Relaxed crystal structures

NaGdMgWO6 (P21), relaxed in r2SCAN+U:
{"group": "P2_1", "cell": {"a": 5.381, "b": 5.508, "c": 7.813, "beta": 90.28}, "sites": [["Na", "2a", 0.247, 0, 0.001], ["Gd", "2a", 0.2618, 0.087, 0.5005], ["Mg", "2a", 0.2501, 0.5372, 0.754], ["W", "2a", 0.2411, 0.5313, 0.235], ["O", "2a", 0.047, 0.2159, 0.7781], ["O", "2a", 0.0705, 0.2349, 0.2176], ["O", "2a", 0.1554, 0.5033, 0.4948], ["O", "2a", 0.3273, 0.5587, 0.0111], ["O", "2a", 0.4466, 0.8067, 0.3089], ["O", "2a", 0.47, 0.8306, 0.6913]]}

RbLaMnWO6 (P21), relaxed in r2SCAN+U:
{"group": "P2_1", "cell": {"a": 5.713, "b": 5.689, "c": 8.21, "beta": 90.41}, "sites": [["Rb", "2a", 0.2427, 0, -0.0004], ["La", "2a", 0.2416, 0.0172, 0.4988], ["Mn", "2a", 0.2564, 0.5054, 0.7547], ["W", "2a", 0.2445, 0.5031, 0.2526], ["O", "2a", 0.0267, 0.2515, 0.2555], ["O", "2a", -0.0055, 0.2308, 0.7428], ["O", "2a", 0.1869, 0.4928, 0.497], ["O", "2a", 0.2784, 0.5024, 0.03], ["O", "2a", 0.4763, 0.7447, 0.3039], ["O", "2a", 0.5064, 0.7761, 0.696]]}

Fe2WO6 (P42/mnm), relaxed in r2SCAN+U:
{"group": "P4_2/mnm", "cell": {"a": 4.631, "c": 9.002}, "sites": [["W", "2a", 0, 0, 0], ["Fe", "4e", 0, 0, 0.3347], ["O", "4f", 0.2943, 0.2943, 0], ["O", "8j", 0.3051, 0.3051, 0.3413]]}
